Relaxed structures: Pt2PdSn6

Films of Pt2PdSn6 with (10-10) faces were cut to different thicknesses. Each has the bulk's composition, and bare surfaces. Indices refer to the conventional cell of the ordered crystal (P-3m1). On the cubic axes of the simpler crystal in which Pd and Pt aren't told apart, (10-10) is of the type {211}. The in-plane lattice was held at the bulk's, and all atoms relaxed.

The (10-10) surface of Pt2PdSn6 (P-3m1), 3.9 Å film, relaxed in PBEsol:
9
Lattice="4.5392 0 0 0 11.2709 0 0 0 15.6208" pbc="T T F"
Sn 0 6.22 6.286
Sn 0 1.025 6.714
Pt 0 3.68 7.084
Sn 2.27 8.495 7.389
Pd 2.27 0 7.81
Sn 2.27 2.776 8.232
Pt 0 7.591 8.536
Sn 0 10.246 8.907
Sn 0 5.051 9.335

The (10-10) surface of Pt2PdSn6 (P-3m1), 7.9 Å film, relaxed in PBEsol:
18
Lattice="4.5392 0 0 0 11.2709 0 0 0 19.552" pbc="T T F"
Sn 0 0.879 6.57
Sn 0 6.351 6.56
Pt 0 3.671 6.88
Sn 2.27 8.389 7.475
Sn 2.27 2.748 7.786
Pd 2.27 11.201 7.91
Pt 0 7.479 9.112
Sn 0 10.248 9.099
Sn 0 4.651 9.308
Sn 2.27 6.62 10.244
Pt 2.27 3.792 10.44
Sn 2.27 1.023 10.453
Pd 0 0.07 11.642
Sn 0 8.522 11.767
Sn 0 2.882 12.077
Pt 2.27 7.6 12.672
Sn 2.27 4.92 12.992
Sn 2.27 10.392 12.982

The (10-10) surface of Pt2PdSn6 (P-3m1), 11.8 Å film, relaxed in PBEsol:
27
Lattice="4.5392 0 0 0 11.2709 0 0 0 23.4832" pbc="T T F"
Sn 0 0.881 6.508
Sn 0 6.334 6.565
Pt 0 3.647 6.877
Sn 2.27 8.314 7.573
Sn 2.27 2.707 7.771
Pd 2.27 11.152 7.847
Sn 0 10.236 9.064
Sn 0 4.729 9.249
Pt 0 7.481 9.19
Sn 2.27 0.889 10.379
Pt 2.27 3.719 10.426
Sn 2.27 6.611 10.45
Pd 0 0 11.742
Sn 0 2.753 11.743
Sn 0 8.518 11.74
Sn 2.27 4.66 13.034
Pt 2.27 7.552 13.057
Sn 2.27 10.382 13.104
Sn 0 6.542 14.234
Pt 0 3.79 14.293
Sn 0 1.035 14.42
Pd 2.27 0.119 15.636
Sn 2.27 8.564 15.712
Sn 2.27 2.957 15.91
Pt 0 7.624 16.606
Sn 0 4.937 16.918
Sn 0 10.39 16.975

The (10-10) surface of Pt2PdSn6 (P-3m1), 15.7 Å film, relaxed in PBEsol:
36
Lattice="4.5392 0 0 0 11.2709 0 0 0 27.4144" pbc="T T F"
Sn 0 0.86 6.513
Sn 0 6.316 6.584
Pt 0 3.631 6.902
Sn 2.27 8.3 7.558
Sn 2.27 2.686 7.785
Pd 2.27 11.13 7.821
Sn 0 10.2 9.05
Pt 0 7.457 9.195
Sn 0 4.705 9.282
Sn 2.27 0.861 10.37
Sn 2.27 6.595 10.434
Pt 2.27 3.694 10.455
Pd 0 11.237 11.71
Sn 0 2.73 11.761
Sn 0 8.47 11.758
Sn 2.27 4.701 13.031
Pt 2.27 7.49 13.068
Sn 2.27 10.329 13.059
Pt 0 3.781 14.347
Sn 0 0.942 14.355
Sn 0 6.57 14.383
Pd 2.27 0.034 15.705
Sn 2.27 2.801 15.657
Sn 2.27 8.541 15.654
Sn 0 4.676 16.98
Pt 0 7.577 16.959
Sn 0 10.41 17.044
Sn 2.27 6.566 18.132
Pt 2.27 3.814 18.22
Sn 2.27 1.071 18.365
Pd 0 0.141 19.594
Sn 0 8.585 19.629
Sn 0 2.971 19.857
Pt 2.27 7.64 20.513
Sn 2.27 4.955 20.83
Sn 2.27 10.411 20.901
